Relaxed structures from a DFT study of the bcc Mo(110) / 14.2 O atoms per nm² / bcc W(110) junction

They can include metastable forms and reference structures, such as a clean host or a free molecule. Learned potentials proposed many of the starting structures, and made any amorphous part.

The stack (Mo40O8W39), relaxed in r2SCAN under constraints:
87
Lattice="7.7401 0 0 2.58 7.2975 0 0 0 35" pbc="T T F"
Mo 3.87 0 6.5
Mo 1.29 0.912 6.5
Mo 6.45 1.824 6.5
Mo 3.87 2.737 6.5
Mo 1.29 3.649 6.5
Mo 6.45 4.561 6.5
Mo 3.87 5.473 6.5
Mo 9.03 6.385 6.5
Mo 0 0 8.722
Mo 5.16 0.912 8.722
Mo 2.58 1.824 8.722
Mo 7.74 2.737 8.722
Mo 5.16 3.649 8.722
Mo 2.58 4.561 8.722
Mo 7.74 5.473 8.722
Mo 5.16 6.385 8.722
Mo 3.871 0 10.95
Mo 1.29 0.916 10.945
Mo 6.449 1.824 10.94
Mo 3.868 2.74 10.946
Mo 1.291 3.649 10.948
Mo 6.453 4.558 10.946
Mo 3.872 5.474 10.941
Mo 9.031 6.382 10.945
Mo 5.156 0.905 13.164
Mo 2.591 1.821 13.181
Mo 7.74 2.74 13.187
Mo 5.159 3.647 13.173
Mo 2.581 4.557 13.187
Mo 7.729 5.473 13.181
Mo 5.164 6.394 13.165
Mo 2.58 7.296 13.162
Mo 3.878 0.001 15.343
Mo 1.279 0.887 15.327
Mo 1.296 3.649 15.303
Mo 9.044 6.412 15.328
Mo 6.436 1.826 15.359
Mo 3.904 2.766 15.374
Mo 6.414 4.535 15.369
Mo 3.893 5.47 15.358
O 1.427 2.274 16.932
O 6.695 3.175 16.941
O 8.925 5.022 16.934
O 6.489 0.472 17
O 3.997 1.441 17.036
O 3.666 4.126 16.955
O 6.35 5.855 17.035
O 3.857 6.826 16.996
W 7.779 2.699 18.546
W 2.568 4.589 18.549
W 5.177 0.861 18.614
W 2.604 1.75 18.576
W 7.74 5.536 18.575
W 5.167 6.426 18.612
W 2.592 7.292 18.631
W 3.887 2.724 20.743
W 6.455 4.56 20.741
W 1.302 0.908 20.816
W 6.452 1.837 20.76
W 1.301 3.642 20.755
W 3.89 5.449 20.762
W 9.041 6.376 20.816
W 6.461 7.291 20.813
W 5.175 0.91 23.03
W 2.598 1.829 23.015
W 7.755 2.733 23.021
W 5.172 3.642 23.016
W 2.588 4.553 23.021
W 7.744 5.456 23.015
W 5.168 6.375 23.03
W 2.591 7.291 23.025
W 1.301 0.906 25.271
W 6.461 1.818 25.271
W 3.881 2.73 25.271
W 1.301 3.642 25.271
W 6.461 4.555 25.271
W 3.881 5.467 25.271
W 9.041 6.379 25.271
W 6.461 7.291 25.271
W 5.171 0.906 27.517
W 2.591 1.818 27.517
W 7.751 2.73 27.517
W 5.171 3.642 27.517
W 2.591 4.555 27.517
W 7.751 5.467 27.517
W 5.171 6.379 27.517
W 2.591 7.291 27.517

One of the parted halves (Mo40O4), relaxed in r2SCAN with the first 16 atoms held:
44
Lattice="7.7401 0 0 2.58 7.2975 0 0 0 35" pbc="T T F"
Mo 3.87 0 6.5
Mo 1.29 0.912 6.5
Mo 6.45 1.824 6.5
Mo 3.87 2.737 6.5
Mo 1.29 3.649 6.5
Mo 6.45 4.561 6.5
Mo 3.87 5.473 6.5
Mo 9.03 6.385 6.5
Mo 0 0 8.722
Mo 5.16 0.912 8.722
Mo 2.58 1.824 8.722
Mo 7.74 2.737 8.722
Mo 5.16 3.649 8.722
Mo 2.58 4.561 8.722
Mo 7.74 5.473 8.722
Mo 5.16 6.385 8.722
Mo 3.867 0.007 10.939
Mo 1.28 0.919 10.94
Mo 6.46 1.817 10.941
Mo 3.873 2.729 10.939
Mo 1.294 3.65 10.939
Mo 9.025 6.383 10.94
Mo 6.452 4.553 10.958
Mo 3.868 5.481 10.958
Mo 5.205 3.636 13.145
Mo 5.115 6.397 13.146
Mo 7.723 0.018 13.231
Mo 5.146 0.903 13.196
Mo 2.594 1.833 13.193
Mo 7.757 2.717 13.233
Mo 2.592 4.544 13.155
Mo 7.727 5.489 13.156
Mo 6.422 4.647 15.272
Mo 3.897 5.386 15.272
Mo 3.816 2.795 15.366
Mo 8.928 3.699 15.366
Mo 9.13 6.333 15.365
Mo 6.503 7.237 15.371
Mo 1.457 0.833 15.512
Mo 6.275 1.902 15.521
O 5.521 0.355 16.539
O 2.22 2.374 16.534
O 7.256 3.298 16.528
O 3.061 6.735 16.526

One of the parted halves (O4W40), relaxed in r2SCAN with the first 16 atoms held:
44
Lattice="7.7401 0 0 2.58 7.2975 0 0 0 35" pbc="T T F"
W 3.584 0.398 25.497
W 1.004 1.31 25.497
W 6.165 2.223 25.497
W 3.584 3.135 25.497
W 8.745 4.047 25.497
W 6.165 4.959 25.497
W 3.584 5.871 25.497
W 8.745 6.783 25.497
W 7.455 0.398 27.743
W 4.874 1.31 27.743
W 2.294 2.223 27.743
W 7.455 3.135 27.743
W 4.874 4.047 27.743
W 2.294 4.959 27.743
W 7.455 5.871 27.743
W 4.874 6.783 27.743
O 3.213 0.993 17.581
O 5.8 2.777 17.577
O 5.878 5.526 17.577
O 9.174 6.201 17.595
W 4.866 1.336 18.721
W 7.513 5.808 18.681
W 7.468 0.301 18.803
W 2.249 2.258 18.849
W 7.459 2.993 18.816
W 4.879 4.128 18.759
W 4.878 6.846 18.776
W 2.363 4.865 18.856
W 3.591 0.367 20.971
W 1.01 1.312 21.024
W 6.17 2.21 20.99
W 3.598 3.102 21.012
W 8.743 4.055 20.999
W 6.16 4.949 20.971
W 3.583 5.861 21.015
W 8.743 6.781 20.985
W 2.299 2.221 23.239
W 7.453 3.139 23.249
W 4.88 4.045 23.247
W 2.296 4.962 23.242
W 7.454 5.872 23.249
W 4.878 6.781 23.247
W 7.454 0.4 23.252
W 4.879 1.3 23.255

One of the parted halves (Mo40O3), relaxed in r2SCAN with the first 16 atoms held:
43
Lattice="7.7401 0 0 2.58 7.2975 0 0 0 35" pbc="T T F"
Mo 3.87 0 6.5
Mo 1.29 0.912 6.5
Mo 6.45 1.824 6.5
Mo 3.87 2.737 6.5
Mo 1.29 3.649 6.5
Mo 6.45 4.561 6.5
Mo 3.87 5.473 6.5
Mo 9.03 6.385 6.5
Mo 0 0 8.722
Mo 5.16 0.912 8.722
Mo 2.58 1.824 8.722
Mo 7.74 2.737 8.722
Mo 5.16 3.649 8.722
Mo 2.58 4.561 8.722
Mo 7.74 5.473 8.722
Mo 5.16 6.385 8.722
Mo 6.448 1.827 10.949
Mo 3.866 2.739 10.946
Mo 9.028 3.651 10.947
Mo 6.44 4.564 10.94
Mo 3.873 5.471 10.937
Mo 9.035 6.379 10.935
Mo 3.875 0 10.951
Mo 1.287 0.901 10.951
Mo 5.188 0.892 13.144
Mo 7.712 2.735 13.137
Mo 2.578 1.837 13.186
Mo 5.147 3.66 13.204
Mo 2.575 4.561 13.194
Mo 7.753 5.468 13.2
Mo 5.169 6.381 13.212
Mo 2.609 7.285 13.176
Mo 1.231 0.958 15.291
Mo 6.449 1.825 15.279
Mo 3.973 2.667 15.297
Mo 6.587 4.467 15.35
Mo 3.793 0.029 15.389
Mo 1.341 3.567 15.38
Mo 8.964 6.437 15.357
Mo 3.789 5.478 15.519
O 2.968 3.954 16.527
O 7.384 5.952 16.516
O 4.707 6.926 16.525

One of the parted halves (O5W40), relaxed in r2SCAN with the first 16 atoms held:
45
Lattice="7.7401 0 0 2.58 7.2975 0 0 0 35" pbc="T T F"
W 3.584 0.398 25.497
W 1.004 1.31 25.497
W 6.165 2.223 25.497
W 3.584 3.135 25.497
W 8.745 4.047 25.497
W 6.165 4.959 25.497
W 3.584 5.871 25.497
W 8.745 6.783 25.497
W 7.455 0.398 27.743
W 4.874 1.31 27.743
W 2.294 2.223 27.743
W 7.455 3.135 27.743
W 4.874 4.047 27.743
W 2.294 4.959 27.743
W 7.455 5.871 27.743
W 4.874 6.783 27.743
O 3.195 0.895 17.575
O 5.821 2.752 17.575
O 8.441 4.493 17.568
O 3.261 6.304 17.568
O 8.423 7.232 17.589
W 4.888 1.288 18.733
W 7.518 3.064 18.725
W 2.393 4.815 18.741
W 4.916 6.698 18.724
W 7.48 0.329 18.781
W 7.507 5.821 18.782
W 2.316 2.145 18.865
W 4.937 4 18.866
W 3.603 0.367 21.004
W 1.019 1.283 20.995
W 6.187 2.193 21.004
W 3.604 3.108 21
W 8.761 4.021 21.001
W 6.187 4.937 20.994
W 3.604 5.847 21.002
W 8.763 6.76 20.959
W 4.879 1.302 23.239
W 7.456 3.127 23.244
W 2.295 4.956 23.237
W 4.879 6.778 23.243
W 7.458 0.394 23.258
W 2.295 2.219 23.257
W 4.878 4.045 23.256
W 7.457 5.866 23.258

One of the parted halves (Mo40O5), relaxed in r2SCAN with the first 16 atoms held:
45
Lattice="7.7401 0 0 2.58 7.2975 0 0 0 35" pbc="T T F"
Mo 3.87 0 6.5
Mo 1.29 0.912 6.5
Mo 6.45 1.824 6.5
Mo 3.87 2.737 6.5
Mo 1.29 3.649 6.5
Mo 6.45 4.561 6.5
Mo 3.87 5.473 6.5
Mo 9.03 6.385 6.5
Mo 0 0 8.722
Mo 5.16 0.912 8.722
Mo 2.58 1.824 8.722
Mo 7.74 2.737 8.722
Mo 5.16 3.649 8.722
Mo 2.58 4.561 8.722
Mo 7.74 5.473 8.722
Mo 5.16 6.385 8.722
Mo 1.295 0.906 10.936
Mo 6.453 1.83 10.947
Mo 3.872 2.735 10.933
Mo 6.449 4.567 10.93
Mo 3.874 5.462 10.944
Mo 9.035 6.387 10.949
Mo 6.446 7.296 10.943
Mo 1.292 3.639 10.957
Mo 7.762 2.713 13.141
Mo 5.168 0.91 13.168
Mo 2.593 1.789 13.222
Mo 5.182 3.63 13.204
Mo 2.592 4.52 13.193
Mo 7.755 5.461 13.159
Mo 5.172 6.358 13.191
Mo 2.594 7.265 13.17
Mo 6.47 4.434 15.322
Mo 9.058 6.338 15.274
Mo 1.328 0.946 15.39
Mo 6.489 1.684 15.365
Mo 1.294 3.641 15.385
Mo 6.501 7.144 15.431
Mo 3.956 2.674 15.452
Mo 3.904 5.483 15.463
O 2.187 5.097 16.54
O 4.957 1.211 16.562
O 2.27 2.331 16.55
O 4.921 4.093 16.562
O 4.863 6.88 16.588

One of the parted halves (O3W40), relaxed in r2SCAN with the first 16 atoms held:
43
Lattice="7.7401 0 0 2.58 7.2975 0 0 0 35" pbc="T T F"
W 3.584 0.398 25.497
W 1.004 1.31 25.497
W 6.165 2.223 25.497
W 3.584 3.135 25.497
W 8.745 4.047 25.497
W 6.165 4.959 25.497
W 3.584 5.871 25.497
W 8.745 6.783 25.497
W 7.455 0.398 27.743
W 4.874 1.31 27.743
W 2.294 2.223 27.743
W 7.455 3.135 27.743
W 4.874 4.047 27.743
W 2.294 4.959 27.743
W 7.455 5.871 27.743
W 4.874 6.783 27.743
O 8.358 1.89 17.585
O 3.165 3.698 17.583
O 6.564 7.13 17.614
W 2.285 2.238 18.718
W 7.523 0.412 18.781
W 4.878 1.234 18.806
W 7.372 3.17 18.831
W 4.837 3.988 18.778
W 2.287 5.049 18.828
W 7.515 5.784 18.835
W 4.945 6.749 18.802
W 3.582 0.4 20.986
W 1.005 1.293 20.99
W 6.167 2.225 21.002
W 3.6 3.128 20.988
W 8.762 4.023 20.983
W 6.165 4.958 21.012
W 3.581 5.869 21
W 8.745 6.78 21.013
W 2.298 2.217 23.249
W 7.456 3.131 23.246
W 2.297 4.957 23.246
W 7.454 5.871 23.235
W 7.455 0.397 23.25
W 4.874 1.313 23.253
W 4.875 4.047 23.25
W 4.872 6.784 23.254

One of the parted halves (Mo40O4), relaxed in r2SCAN with the first 16 atoms held:
44
Lattice="7.7401 0 0 2.58 7.2975 0 0 0 35" pbc="T T F"
Mo 3.87 0 6.5
Mo 1.29 0.912 6.5
Mo 6.45 1.824 6.5
Mo 3.87 2.737 6.5
Mo 1.29 3.649 6.5
Mo 6.45 4.561 6.5
Mo 3.87 5.473 6.5
Mo 9.03 6.385 6.5
Mo 0 0 8.722
Mo 5.16 0.912 8.722
Mo 2.58 1.824 8.722
Mo 7.74 2.737 8.722
Mo 5.16 3.649 8.722
Mo 2.58 4.561 8.722
Mo 7.74 5.473 8.722
Mo 5.16 6.385 8.722
Mo 6.447 1.834 10.941
Mo 3.867 2.734 10.941
Mo 1.292 3.651 10.941
Mo 6.452 4.55 10.94
Mo 9.021 6.392 10.939
Mo 6.458 7.291 10.939
Mo 1.282 0.917 10.959
Mo 3.877 5.467 10.958
Mo 7.744 0.048 13.147
Mo 5.155 6.336 13.148
Mo 5.144 0.901 13.195
Mo 2.592 1.805 13.155
Mo 7.725 2.761 13.231
Mo 5.173 3.624 13.23
Mo 2.566 4.578 13.153
Mo 7.754 5.483 13.193
Mo 1.36 0.856 15.273
Mo 3.798 5.527 15.273
Mo 3.832 0.07 15.369
Mo 3.849 2.847 15.371
Mo 1.309 3.536 15.372
Mo 9.065 6.315 15.363
Mo 6.466 1.639 15.521
Mo 6.429 4.738 15.512
O 4.755 1.432 16.54
O 8.107 2.1 16.529
O 4.789 4.283 16.528
O 8.138 4.955 16.535

One of the parted halves (O4W40), relaxed in r2SCAN with the first 16 atoms held:
44
Lattice="7.7401 0 0 2.58 7.2975 0 0 0 35" pbc="T T F"
W 3.584 0.398 25.497
W 1.004 1.31 25.497
W 6.165 2.223 25.497
W 3.584 3.135 25.497
W 8.745 4.047 25.497
W 6.165 4.959 25.497
W 3.584 5.871 25.497
W 8.745 6.783 25.497
W 7.455 0.398 27.743
W 4.874 1.31 27.743
W 2.294 2.223 27.743
W 7.455 3.135 27.743
W 4.874 4.047 27.743
W 2.294 4.959 27.743
W 7.455 5.871 27.743
W 4.874 6.783 27.743
O 3.216 0.917 17.582
O 5.795 2.741 17.582
O 8.375 4.566 17.582
O 3.216 6.39 17.582
W 4.928 1.234 18.733
W 7.507 3.058 18.733
W 2.347 4.882 18.733
W 4.927 6.707 18.733
W 7.48 0.36 18.853
W 2.319 2.184 18.853
W 4.899 4.008 18.853
W 7.48 5.833 18.853
W 3.598 0.377 21.007
W 1.017 1.295 20.986
W 6.178 2.202 21.008
W 3.597 3.119 20.985
W 8.758 4.026 21.007
W 6.177 4.944 20.985
W 3.598 5.85 21.008
W 8.758 6.768 20.985
W 4.874 1.308 23.239
W 7.455 3.133 23.239
W 2.294 4.957 23.239
W 4.874 6.781 23.239
W 7.454 0.399 23.259
W 2.294 2.223 23.259
W 4.874 4.048 23.259
W 7.454 5.872 23.259

One of the parted halves (Mo40O3), relaxed in r2SCAN with the first 16 atoms held:
43
Lattice="7.7401 0 0 2.58 7.2975 0 0 0 35" pbc="T T F"
Mo 3.87 0 6.5
Mo 1.29 0.912 6.5
Mo 6.45 1.824 6.5
Mo 3.87 2.737 6.5
Mo 1.29 3.649 6.5
Mo 6.45 4.561 6.5
Mo 3.87 5.473 6.5
Mo 9.03 6.385 6.5
Mo 0 0 8.722
Mo 5.16 0.912 8.722
Mo 2.58 1.824 8.722
Mo 7.74 2.737 8.722
Mo 5.16 3.649 8.722
Mo 2.58 4.561 8.722
Mo 7.74 5.473 8.722
Mo 5.16 6.385 8.722
Mo 1.292 0.916 10.941
Mo 6.455 1.824 10.934
Mo 6.447 4.561 10.942
Mo 9.025 6.394 10.938
Mo 6.449 7.292 10.935
Mo 3.872 2.738 10.962
Mo 9.025 3.651 10.951
Mo 3.867 5.478 10.951
Mo 7.746 0.026 13.186
Mo 5.164 0.903 13.198
Mo 2.593 1.828 13.161
Mo 7.744 2.742 13.18
Mo 5.159 3.641 13.162
Mo 2.549 4.6 13.195
Mo 7.72 5.477 13.187
Mo 5.149 6.38 13.179
Mo 3.881 0.064 15.339
Mo 6.381 1.831 15.342
Mo 3.798 2.837 15.305
Mo 1.298 3.55 15.314
Mo 3.96 5.434 15.313
Mo 1.2 0.904 15.359
Mo 6.486 4.644 15.359
Mo 9.035 6.377 15.461
O 4.752 1.481 16.503
O 8.14 4.912 16.538
O 2.973 6.735 16.538

One of the parted halves (O5W40), relaxed in r2SCAN with the first 16 atoms held:
45
Lattice="7.7401 0 0 2.58 7.2975 0 0 0 35" pbc="T T F"
W 3.584 0.398 25.497
W 1.004 1.31 25.497
W 6.165 2.223 25.497
W 3.584 3.135 25.497
W 8.745 4.047 25.497
W 6.165 4.959 25.497
W 3.584 5.871 25.497
W 8.745 6.783 25.497
W 7.455 0.398 27.743
W 4.874 1.31 27.743
W 2.294 2.223 27.743
W 7.455 3.135 27.743
W 4.874 4.047 27.743
W 2.294 4.959 27.743
W 7.455 5.871 27.743
W 4.874 6.783 27.743
O 3.238 0.935 17.577
O 5.856 2.677 17.57
O 8.415 4.488 17.569
O 5.837 5.416 17.59
O 3.188 6.376 17.575
W 4.932 1.247 18.726
W 7.548 2.999 18.742
W 2.33 4.882 18.725
W 4.882 6.768 18.734
W 4.921 4.004 18.783
W 7.474 5.81 18.783
W 7.471 0.329 18.866
W 2.352 2.183 18.867
W 3.602 0.375 21.005
W 1.02 1.29 21.002
W 6.177 2.202 21.002
W 3.603 3.118 20.995
W 8.76 4.028 21.003
W 6.178 4.942 20.96
W 3.598 5.846 21.006
W 8.755 6.762 20.996
W 4.874 1.306 23.244
W 7.453 3.135 23.237
W 2.297 4.957 23.244
W 4.877 6.778 23.24
W 7.453 0.398 23.257
W 2.296 2.223 23.256
W 4.875 4.045 23.258
W 7.455 5.871 23.258

One of the parted halves (Mo40O5), relaxed in r2SCAN with the first 16 atoms held:
45
Lattice="7.7401 0 0 2.58 7.2975 0 0 0 35" pbc="T T F"
Mo 3.87 0 6.5
Mo 1.29 0.912 6.5
Mo 6.45 1.824 6.5
Mo 3.87 2.737 6.5
Mo 1.29 3.649 6.5
Mo 6.45 4.561 6.5
Mo 3.87 5.473 6.5
Mo 9.03 6.385 6.5
Mo 0 0 8.722
Mo 5.16 0.912 8.722
Mo 2.58 1.824 8.722
Mo 7.74 2.737 8.722
Mo 5.16 3.649 8.722
Mo 2.58 4.561 8.722
Mo 7.74 5.473 8.722
Mo 5.16 6.385 8.722
Mo 6.445 1.826 10.947
Mo 9.023 3.656 10.947
Mo 6.45 4.561 10.94
Mo 3.868 5.477 10.949
Mo 9.03 6.387 10.94
Mo 6.459 7.281 10.925
Mo 1.298 0.912 10.954
Mo 3.871 2.729 10.954
Mo 2.611 1.782 13.122
Mo 0.015 0.013 13.181
Mo 5.19 0.89 13.206
Mo 7.76 2.755 13.175
Mo 5.144 3.638 13.18
Mo 2.56 4.549 13.172
Mo 7.738 5.476 13.207
Mo 5.175 6.352 13.204
Mo 6.443 1.787 15.335
Mo 1.364 3.537 15.255
Mo 3.899 5.461 15.339
Mo 1.269 0.912 15.379
Mo 3.881 2.759 15.377
Mo 3.835 0.039 15.458
Mo 6.524 4.449 15.503
Mo 9.132 6.283 15.508
O 7.372 0.473 16.542
O 4.808 1.408 16.549
O 4.847 4.152 16.538
O 8.173 4.875 16.543
O 4.801 6.878 16.553

One of the parted halves (O3W40), relaxed in r2SCAN with the first 16 atoms held:
43
Lattice="7.7401 0 0 2.58 7.2975 0 0 0 35" pbc="T T F"
W 3.584 0.398 25.497
W 1.004 1.31 25.497
W 6.165 2.223 25.497
W 3.584 3.135 25.497
W 8.745 4.047 25.497
W 6.165 4.959 25.497
W 3.584 5.871 25.497
W 8.745 6.783 25.497
W 7.455 0.398 27.743
W 4.874 1.31 27.743
W 2.294 2.223 27.743
W 7.455 3.135 27.743
W 4.874 4.047 27.743
W 2.294 4.959 27.743
W 7.455 5.871 27.743
W 4.874 6.783 27.743
O 3.198 0.979 17.584
O 5.745 2.787 17.582
O 9.146 6.217 17.613
W 4.866 1.325 18.718
W 7.458 0.322 18.806
W 2.212 2.258 18.831
W 7.417 3.076 18.777
W 4.867 4.137 18.828
W 2.355 4.871 18.834
W 7.525 5.837 18.8
W 4.944 6.797 18.781
W 3.585 0.381 20.989
W 1.007 1.313 21.002
W 6.179 2.216 20.988
W 3.601 3.111 20.983
W 8.745 4.046 21.012
W 6.161 4.957 21
W 3.585 5.868 21.012
W 8.742 6.785 20.985
W 4.878 1.305 23.249
W 2.296 2.218 23.246
W 7.455 3.135 23.25
W 4.877 4.045 23.245
W 2.294 4.959 23.235
W 4.875 6.782 23.25
W 7.454 0.4 23.253
W 7.452 5.872 23.254
